Relaxed crystal structures

Au2Be (I4/mmm), relaxed in PBE:
{"group": "I4/mmm", "cell": {"a": 2.928, "c": 10.231}, "sites": [["Be", "2a", 0, 0, 0], ["Au", "4e", 0, 0, 0.3587]]}

Pt2Be (I4/mmm), relaxed in PBE:
{"group": "I4/mmm", "cell": {"a": 2.771, "c": 10.099}, "sites": [["Be", "2a", 0, 0, 0], ["Pt", "4e", 0, 0, 0.3572]]}

Pt2Cu (I4/mmm), relaxed in PBE:
{"group": "I4/mmm", "cell": {"a": 2.762, "c": 11.37}, "sites": [["Cu", "2a", 0, 0, 0], ["Pt", "4e", 0, 0, 0.3398]]}

ReSi2 (I4/mmm), relaxed in PBE:
{"group": "I4/mmm", "cell": {"a": 3.192, "c": 7.848}, "sites": [["Re", "2a", 0, 0, 0], ["Si", "4e", 0, 0, 0.3315]]}

Ir2Be (I4/mmm), relaxed in PBE:
{"group": "I4/mmm", "cell": {"a": 2.783, "c": 9.423}, "sites": [["Be", "2a", 0, 0, 0], ["Ir", "4e", 0, 0, 0.3535]]}

TiAu2 (I4/mmm), relaxed in PBE:
{"group": "I4/mmm", "cell": {"a": 3.464, "c": 8.606}, "sites": [["Ti", "2a", 0, 0, 0], ["Au", "4e", 0, 0, 0.3355]]}

Pt2Zn (I4/mmm), relaxed in PBE:
{"group": "I4/mmm", "cell": {"a": 2.814, "c": 11.306}, "sites": [["Zn", "2a", 0, 0, 0], ["Pt", "4e", 0, 0, 0.341]]}

RePt2 (I4/mmm), relaxed in PBE:
{"group": "I4/mmm", "cell": {"a": 2.762, "c": 12.022}, "sites": [["Re", "2a", 0, 0, 0], ["Pt", "4e", 0, 0, 0.3417]]}

ReIr2 (I4/mmm), relaxed in PBE:
{"group": "I4/mmm", "cell": {"a": 2.747, "c": 11.621}, "sites": [["Re", "2a", 0, 0, 0], ["Ir", "4e", 0, 0, 0.3384]]}
